Relaxed structures from a DFT study of C on O's site next to N on O's site in HfZrO4 (Pc); polar orthorhombic phase, Hf and Zr in alternate (001) planes, on the O site with 2 Hf at 2.12 to 2.24 Å and 2 Zr at 2.15 to 2.26 Å and the O site with 2 Zr at 2.04 to 2.16 Å and 1 Hf at 2.13 Å

They can include metastable forms, forms that only their symmetry keeps from distorting, and reference structures, such as a clean host or a free molecule. Many lattices were held, and may come from another functional. Learned potentials proposed many of the starting structures, and made any amorphous part.

A supercell with the defect (1 C, 24 Hf, 1 N, 94 O and 24 Zr atoms, charge -1), relaxed in r2SCAN:
144
Lattice="-5.2731 -10.1022 5.0861 -5.25 5.0511 -10.1482 5.2808 -5.0511 -10.1641" pbc="T T T"
Zr -0.12 -1.194 -17.798
O -1.387 -4.867 -16.476
O -1.364 0.212 -16.499
O -0.672 -2.195 -15.97
Hf -2.398 -1.187 -15.268
Hf -2.439 -6.228 -15.23
Hf 0.189 -3.879 -15.226
O -3.823 -5.244 -13.955
O -1.201 -4.863 -13.961
O -3.757 -0.278 -14.025
O -1.167 0.163 -13.986
O -4.56 -7.936 -13.414
O -1.932 -7.222 -13.418
O -4.548 -2.869 -13.396
O 0.728 -2.868 -13.43
O -1.89 -2.192 -13.434
Zr -2.769 -8.919 -12.685
Zr -5.401 -6.231 -12.686
Zr -0.141 -6.23 -12.696
Zr -2.784 -3.851 -12.684
Zr 2.509 -3.882 -12.708
Zr -0.136 -1.181 -12.702
Zr -2.847 1.114 -12.703
O -4.021 -10.299 -11.414
O -1.392 -9.913 -11.409
O -4.029 -5.255 -11.4
O 1.235 -5.232 -11.423
O -1.39 -4.864 -11.401
O 3.874 -4.854 -11.415
O -1.382 0.183 -11.414
O -3.921 -0.323 -11.331
O -3.34 -7.911 -10.861
O -0.711 -7.243 -10.86
O 1.927 -2.857 -10.859
O -0.697 -2.197 -10.868
O -3.342 2.192 -10.881
O -5.971 -7.235 -10.846
O -3.309 -2.912 -10.816
O -5.978 -2.213 -10.847
Hf -2.437 -11.285 -10.16
Hf -5.081 -8.936 -10.159
Hf 0.194 -8.929 -10.158
Hf -2.452 -6.218 -10.153
Hf 0.187 -3.88 -10.158
Hf -5.068 1.17 -10.227
Hf 2.811 -6.197 -10.142
Hf -5.076 -3.874 -10.149
Hf -2.42 -1.194 -10.133
O -3.815 -10.289 -8.897
O -1.187 -9.914 -8.89
O -3.836 -5.256 -8.874
O 1.425 -5.22 -8.908
O -6.476 -4.881 -8.882
O -1.199 -4.86 -8.868
O 4.067 -4.835 -8.895
O -3.823 -0.186 -8.871
O -6.447 0.206 -8.851
O -1.179 0.189 -8.89
O -4.555 2.175 -8.364
O -1.925 -12.264 -8.339
O -4.589 -7.946 -8.333
O 0.692 -7.943 -8.333
O -7.303 -7.241 -8.321
O -1.942 -7.223 -8.343
O 3.297 -7.171 -8.281
O -4.563 -2.892 -8.327
O 0.702 -2.88 -8.327
O -7.19 -2.184 -8.31
O -1.923 -2.173 -8.308
Zr -0.138 -11.286 -7.61
Zr -2.771 -8.936 -7.634
Zr 2.501 -8.92 -7.618
Zr -5.439 -6.253 -7.607
Zr -0.146 -6.255 -7.622
Zr -8.067 -3.902 -7.601
Zr -2.796 -3.87 -7.601
Zr 2.508 -3.869 -7.641
Zr -5.407 -1.174 -7.607
Zr -0.138 -1.169 -7.608
Zr -2.791 1.193 -7.62
O 1.273 -5.273 -6.396
O -4.024 -10.289 -6.332
O 1.233 -10.291 -6.327
O -1.402 -9.91 -6.335
O -9.292 -5.257 -6.316
O -4.058 -5.248 -6.331
O -6.674 -4.864 -6.32
O -1.419 -4.885 -6.28
O -4.037 -0.181 -6.322
O -1.397 0.204 -6.341
O -0.714 -12.294 -5.788
O -3.356 -7.904 -5.816
O 1.931 -7.928 -5.782
O -5.981 -7.249 -5.787
O -0.715 -7.249 -5.798
O -8.622 -2.859 -5.788
O -3.347 -2.845 -5.786
O 1.936 -2.847 -5.8
O -5.979 -2.19 -5.764
O -0.718 -2.161 -5.781
O -3.346 2.192 -5.792
Hf 0.201 -3.875 -5.208
Hf 0.185 -13.994 -5.096
Hf -2.448 -11.27 -5.077
Hf -5.096 -8.943 -5.087
Hf 0.2 -8.91 -5.057
Hf -2.486 -6.272 -5.096
Hf -7.715 -6.233 -5.07
Hf -5.066 -3.867 -5.056
Hf -2.464 -1.145 -5.063
O -3.82 -10.261 -3.81
O -1.201 -9.887 -3.81
O -9.087 -5.23 -3.804
O -3.739 -5.187 -3.816
O -6.437 -4.877 -3.801
O -3.875 -0.154 -3.825
O -1.216 0.217 -3.822
N -0.941 -4.389 -3.562
O -1.94 -12.248 -3.26
O -4.53 -7.891 -3.305
O -7.187 -7.223 -3.259
O -1.901 -7.117 -3.289
O -4.595 -2.886 -3.241
O -2.113 -1.968 -3.167
C 0.082 -3.453 -2.944
Zr -2.756 -8.868 -2.541
Zr -5.39 -6.223 -2.52
Zr -0.102 -6.113 -2.524
Zr -2.739 -3.799 -2.487
Zr -0.197 -1.303 -2.494
O -4.028 -10.272 -1.263
O -1.409 -9.905 -1.261
O -4.041 -5.224 -1.247
O -1.424 -4.899 -1.156
O -3.365 -7.9 -0.734
O -5.982 -7.245 -0.712
O -3.349 -2.848 -0.639
O -0.725 -2.115 -0.544
Hf -2.466 -11.265 -0.003
Hf -5.105 -8.948 0.013
Hf -2.454 -6.249 0.035
O -3.875 -10.338 1.268
O -3.843 -5.243 1.281
O -4.568 -7.934 1.804
